Relaxed structures from a DFT study of the reaction SiHCl* → SiCl* + H* (decomposition of an adsorbed fragment; the group's H moves to a surface Si atom that is two bonds from its site) bridging the two atoms of one dimer (Si and Si) on otherwise clean Si(001)-2×1

They can include metastable forms and reference structures, such as a clean host or a free molecule. Learned potentials proposed many of the starting structures, and made any amorphous part.

A slab (ClH35Si113), relaxed in r2SCAN+rVV10 with the first 64 atoms held:
149
Lattice="15.3748 0 0 0 15.3748 0 0 0 25" pbc="T T F"
H 1.922 0.789 6
H 5.766 0.789 6
H 9.609 0.789 6
H 13.453 0.789 6
H 1.922 3.055 6
H 5.766 3.055 6
H 9.609 3.055 6
H 13.453 3.055 6
H 1.922 4.633 6
H 5.766 4.633 6
H 9.609 4.633 6
H 13.453 4.633 6
H 1.922 6.899 6
H 5.766 6.899 6
H 9.609 6.899 6
H 13.453 6.899 6
H 1.922 8.476 6
H 5.766 8.476 6
H 9.609 8.476 6
H 13.453 8.476 6
H 1.922 10.742 6
H 5.766 10.742 6
H 9.609 10.742 6
H 13.453 10.742 6
H 1.922 12.32 6
H 5.766 12.32 6
H 9.609 12.32 6
H 13.453 12.32 6
H 1.922 14.586 6
H 5.766 14.586 6
H 9.609 14.586 6
H 13.453 14.586 6
Si 1.922 1.922 6.968
Si 5.766 1.922 6.968
Si 9.609 1.922 6.968
Si 13.453 1.922 6.968
Si 1.922 5.766 6.968
Si 5.766 5.766 6.968
Si 9.609 5.766 6.968
Si 13.453 5.766 6.968
Si 1.922 9.609 6.968
Si 5.766 9.609 6.968
Si 9.609 9.609 6.968
Si 13.453 9.609 6.968
Si 1.922 13.453 6.968
Si 5.766 13.453 6.968
Si 9.609 13.453 6.968
Si 13.453 13.453 6.968
Si 0 1.922 8.327
Si 3.844 1.922 8.327
Si 7.687 1.922 8.327
Si 11.531 1.922 8.327
Si 0 5.766 8.327
Si 3.844 5.766 8.327
Si 7.687 5.766 8.327
Si 11.531 5.766 8.327
Si 0 9.609 8.327
Si 3.844 9.609 8.327
Si 7.687 9.609 8.327
Si 11.531 9.609 8.327
Si 0 13.453 8.327
Si 3.844 13.453 8.327
Si 7.687 13.453 8.327
Si 11.531 13.453 8.327
Si 3.866 -0.001 9.688
Si 7.631 0.001 9.688
Si 11.546 -0.001 9.686
Si 3.901 3.841 9.676
Si 7.661 3.843 9.677
Si 11.586 3.844 9.68
Si 15.357 3.843 9.683
Si 3.866 7.688 9.688
Si 7.642 7.686 9.692
Si 11.55 7.688 9.688
Si 15.313 7.689 9.682
Si 3.902 11.533 9.678
Si 7.669 11.534 9.682
Si 11.589 11.531 9.684
Si 15.354 11.531 9.687
Si 15.316 15.373 9.678
Si 1.894 -0.001 10.939
Si 1.951 3.843 10.939
Si 9.626 3.85 10.932
Si 1.893 7.688 10.94
Si 1.95 11.531 10.94
Si 9.632 11.535 10.943
Si 9.585 0.007 10.956
Si 9.595 7.681 10.967
Si 5.744 0.001 11.149
Si 5.783 3.832 11.13
Si 13.476 3.843 11.131
Si 5.749 7.685 11.143
Si 13.429 7.693 11.142
Si 5.789 11.541 11.131
Si 13.476 11.528 11.145
Si 13.43 15.366 11.13
Si 1.923 1.92 12.266
Si 9.578 1.938 12.259
Si 1.922 5.765 12.265
Si 9.612 5.75 12.274
Si 1.919 9.61 12.268
Si 9.639 9.62 12.268
Si 1.922 13.453 12.267
Si 9.611 13.454 12.281
Si 13.468 1.914 12.528
Si 5.753 5.751 12.534
Si 13.462 5.761 12.538
Si 5.749 9.623 12.535
Si 5.775 1.922 12.558
Si 13.442 9.613 12.563
Si 5.769 13.451 12.557
Si 13.454 13.454 12.55
Si 11.428 1.952 13.749
Si 0.108 1.809 13.801
Si 7.814 1.865 13.802
Si 3.74 2.028 13.799
Si 3.736 5.654 13.799
Si 7.791 5.72 13.756
Si 11.427 5.729 13.768
Si 0.107 5.872 13.799
Si 0.103 9.501 13.803
Si 7.789 9.617 13.764
Si 3.733 9.721 13.804
Si 11.403 9.711 13.807
Si 3.737 13.346 13.804
Si 11.432 13.34 13.817
Si 0.107 13.557 13.803
Si 7.795 13.566 13.823
Si 2.853 0.001 14.536
Si 0.988 3.841 14.532
Si 2.858 7.686 14.534
Si 0.99 11.528 14.539
Si 10.496 15.342 14.536
Si 8.742 11.58 14.576
Si 8.406 7.67 14.898
Si 10.857 7.701 14.899
Si 8.38 3.813 15.003
Si 10.785 3.831 15.013
Si 8.286 0.026 15.244
Si 3.21 3.841 15.257
Si 0.634 7.686 15.258
Si 3.215 11.533 15.265
Si 10.962 11.531 15.281
Si 0.629 15.371 15.262
H 7.855 3.836 16.4
H 11.347 3.804 16.394
Si 9.629 7.584 16.86
H 9.617 6.282 17.573
Cl 9.573 9.127 18.209

A slab (ClH33Si113), relaxed in r2SCAN+rVV10 with the first 64 atoms held:
147
Lattice="15.3748 0 0 0 15.3748 0 0 0 25" pbc="T T F"
H 1.922 0.789 6
H 5.766 0.789 6
H 9.609 0.789 6
H 13.453 0.789 6
H 1.922 3.055 6
H 5.766 3.055 6
H 9.609 3.055 6
H 13.453 3.055 6
H 1.922 4.633 6
H 5.766 4.633 6
H 9.609 4.633 6
H 13.453 4.633 6
H 1.922 6.899 6
H 5.766 6.899 6
H 9.609 6.899 6
H 13.453 6.899 6
H 1.922 8.476 6
H 5.766 8.476 6
H 9.609 8.476 6
H 13.453 8.476 6
H 1.922 10.742 6
H 5.766 10.742 6
H 9.609 10.742 6
H 13.453 10.742 6
H 1.922 12.32 6
H 5.766 12.32 6
H 9.609 12.32 6
H 13.453 12.32 6
H 1.922 14.586 6
H 5.766 14.586 6
H 9.609 14.586 6
H 13.453 14.586 6
Si 1.922 1.922 6.968
Si 5.766 1.922 6.968
Si 9.609 1.922 6.968
Si 13.453 1.922 6.968
Si 1.922 5.766 6.968
Si 5.766 5.766 6.968
Si 9.609 5.766 6.968
Si 13.453 5.766 6.968
Si 1.922 9.609 6.968
Si 5.766 9.609 6.968
Si 9.609 9.609 6.968
Si 13.453 9.609 6.968
Si 1.922 13.453 6.968
Si 5.766 13.453 6.968
Si 9.609 13.453 6.968
Si 13.453 13.453 6.968
Si 0 1.922 8.327
Si 3.844 1.922 8.327
Si 7.687 1.922 8.327
Si 11.531 1.922 8.327
Si 0 5.766 8.327
Si 3.844 5.766 8.327
Si 7.687 5.766 8.327
Si 11.531 5.766 8.327
Si 0 9.609 8.327
Si 3.844 9.609 8.327
Si 7.687 9.609 8.327
Si 11.531 9.609 8.327
Si 0 13.453 8.327
Si 3.844 13.453 8.327
Si 7.687 13.453 8.327
Si 11.531 13.453 8.327
Si 3.868 0 9.689
Si 7.632 0.002 9.688
Si 11.547 0 9.684
Si 15.319 -0.001 9.674
Si 3.9 3.84 9.676
Si 7.66 3.842 9.679
Si 11.582 3.844 9.683
Si 15.356 3.843 9.682
Si 3.863 7.688 9.685
Si 7.642 7.687 9.691
Si 11.55 7.689 9.686
Si 15.314 7.689 9.679
Si 3.902 11.534 9.677
Si 7.674 11.53 9.689
Si 11.585 11.528 9.689
Si 15.354 11.531 9.685
Si 1.895 -0.001 10.938
Si 1.949 3.843 10.939
Si 9.62 3.846 10.939
Si 1.893 7.688 10.939
Si 1.95 11.532 10.939
Si 9.586 0.006 10.955
Si 9.595 7.686 10.966
Si 9.635 11.518 10.963
Si 5.78 3.83 11.129
Si 13.475 3.846 11.131
Si 5.745 7.689 11.137
Si 13.431 7.695 11.136
Si 5.786 11.545 11.131
Si 13.477 11.529 11.143
Si 13.435 15.37 11.123
Si 5.745 0.002 11.151
Si 1.922 1.921 12.264
Si 9.58 1.937 12.272
Si 1.919 5.766 12.265
Si 9.613 5.755 12.269
Si 1.917 9.61 12.266
Si 9.632 9.595 12.311
Si 1.92 13.453 12.266
Si 9.607 13.451 12.276
Si 13.472 1.914 12.522
Si 5.742 5.754 12.522
Si 13.462 5.768 12.533
Si 5.737 9.626 12.529
Si 13.46 13.458 12.54
Si 5.772 1.922 12.562
Si 13.45 9.612 12.557
Si 5.768 13.453 12.56
Si 7.775 5.738 13.741
Si 0.107 1.811 13.798
Si 7.805 1.86 13.815
Si 3.736 2.029 13.801
Si 11.441 1.961 13.752
Si 3.732 5.655 13.798
Si 11.428 5.748 13.762
Si 0.105 5.876 13.798
Si 0.105 9.502 13.802
Si 7.754 9.605 13.786
Si 3.727 9.725 13.804
Si 11.432 9.683 13.831
Si 3.733 13.349 13.804
Si 11.439 13.359 13.796
Si 0.105 13.56 13.802
Si 7.799 13.561 13.82
Si 2.841 0.003 14.534
Si 0.984 3.844 14.531
Si 2.854 7.688 14.533
Si 0.987 11.531 14.538
Si 10.509 15.354 14.534
Si 8.714 11.562 14.585
Si 8.405 3.831 14.94
Si 8.351 7.658 14.93
Si 10.864 7.69 14.941
Si 10.795 3.849 15.002
Si 8.301 0.017 15.246
Si 10.947 11.54 15.228
Si 0.618 0 15.265
Si 3.207 3.843 15.258
Si 0.63 7.687 15.26
Si 3.21 11.537 15.266
H 11.348 3.822 16.384
Si 9.586 7.504 16.916
Cl 9.525 9.424 17.764

A slab (ClH33Si113), relaxed in r2SCAN+rVV10 with the first 64 atoms held:
147
Lattice="15.3748 0 0 0 15.3748 0 0 0 25" pbc="T T F"
H 1.922 0.789 6
H 5.766 0.789 6
H 9.609 0.789 6
H 13.453 0.789 6
H 1.922 3.055 6
H 5.766 3.055 6
H 9.609 3.055 6
H 13.453 3.055 6
H 1.922 4.633 6
H 5.766 4.633 6
H 9.609 4.633 6
H 13.453 4.633 6
H 1.922 6.899 6
H 5.766 6.899 6
H 9.609 6.899 6
H 13.453 6.899 6
H 1.922 8.476 6
H 5.766 8.476 6
H 9.609 8.476 6
H 13.453 8.476 6
H 1.922 10.742 6
H 5.766 10.742 6
H 9.609 10.742 6
H 13.453 10.742 6
H 1.922 12.32 6
H 5.766 12.32 6
H 9.609 12.32 6
H 13.453 12.32 6
H 1.922 14.586 6
H 5.766 14.586 6
H 9.609 14.586 6
H 13.453 14.586 6
Si 1.922 1.922 6.968
Si 5.766 1.922 6.968
Si 9.609 1.922 6.968
Si 13.453 1.922 6.968
Si 1.922 5.766 6.968
Si 5.766 5.766 6.968
Si 9.609 5.766 6.968
Si 13.453 5.766 6.968
Si 1.922 9.609 6.968
Si 5.766 9.609 6.968
Si 9.609 9.609 6.968
Si 13.453 9.609 6.968
Si 1.922 13.453 6.968
Si 5.766 13.453 6.968
Si 9.609 13.453 6.968
Si 13.453 13.453 6.968
Si 0 1.922 8.327
Si 3.844 1.922 8.327
Si 7.687 1.922 8.327
Si 11.531 1.922 8.327
Si 0 5.766 8.327
Si 3.844 5.766 8.327
Si 7.687 5.766 8.327
Si 11.531 5.766 8.327
Si 0 9.609 8.327
Si 3.844 9.609 8.327
Si 7.687 9.609 8.327
Si 11.531 9.609 8.327
Si 0 13.453 8.327
Si 3.844 13.453 8.327
Si 7.687 13.453 8.327
Si 11.531 13.453 8.327
Si 7.652 0.01 9.706
Si 11.55 0.006 9.697
Si 15.303 0.008 9.694
Si 3.898 3.838 9.672
Si 7.656 3.83 9.669
Si 11.597 3.836 9.669
Si 15.366 3.834 9.674
Si 3.855 7.695 9.68
Si 7.617 7.699 9.672
Si 11.546 7.696 9.68
Si 15.316 7.694 9.674
Si 3.92 11.524 9.692
Si 7.676 11.524 9.697
Si 11.578 11.523 9.7
Si 15.363 11.534 9.684
Si 3.862 15.371 9.683
Si 1.951 3.841 10.939
Si 9.631 3.801 10.897
Si 1.89 7.69 10.939
Si 9.57 7.722 10.922
Si 1.959 11.534 10.941
Si 1.891 15.373 10.94
Si 9.611 0.032 11
Si 9.625 11.504 10.992
Si 5.775 3.824 11.119
Si 13.49 3.821 11.113
Si 5.731 7.703 11.127
Si 13.435 7.709 11.123
Si 13.484 11.55 11.137
Si 5.741 15.36 11.137
Si 13.412 0.027 11.173
Si 5.811 11.506 11.169
Si 9.555 5.748 12.11
Si 1.917 1.92 12.266
Si 1.912 5.765 12.263
Si 1.937 9.611 12.265
Si 1.928 13.454 12.272
Si 9.621 13.453 12.28
Si 9.62 1.971 12.354
Si 9.623 9.575 12.361
Si 5.753 1.903 12.537
Si 13.496 5.75 12.461
Si 5.715 5.768 12.481
Si 13.478 9.634 12.543
Si 13.424 1.961 12.61
Si 5.798 9.578 12.607
Si 5.772 13.439 12.556
Si 13.457 13.468 12.559
Si 11.398 5.784 13.507
Si 7.768 5.727 13.608
Si 0.107 1.819 13.808
Si 7.772 1.836 13.792
Si 3.733 2.026 13.796
Si 3.73 5.658 13.791
Si 0.095 5.87 13.795
Si 0.122 9.508 13.798
Si 3.743 9.712 13.814
Si 11.47 9.761 13.818
Si 3.743 13.345 13.81
Si 11.428 13.403 13.809
Si 7.807 13.512 13.802
Si 0.112 13.564 13.809
Si 11.417 2.118 13.981
Si 7.82 9.456 13.959
Si 2.855 -0.001 14.542
Si 0.996 3.848 14.533
Si 2.844 7.684 14.535
Si 1.001 11.535 14.543
Si 10.51 0.048 14.574
Si 8.732 11.506 14.586
Si 10.993 7.673 14.767
Si 8.229 3.844 14.886
Si 10.577 4.199 15.04
Si 8.6 7.416 15.002
Si 8.292 15.366 15.201
Si 0.631 0.003 15.267
Si 3.22 3.845 15.254
Si 0.618 7.686 15.254
Si 3.224 11.53 15.269
Si 10.95 11.576 15.254
H 7.677 3.98 16.268
Si 10.238 6.293 16.483
Cl 10.301 6.462 18.538
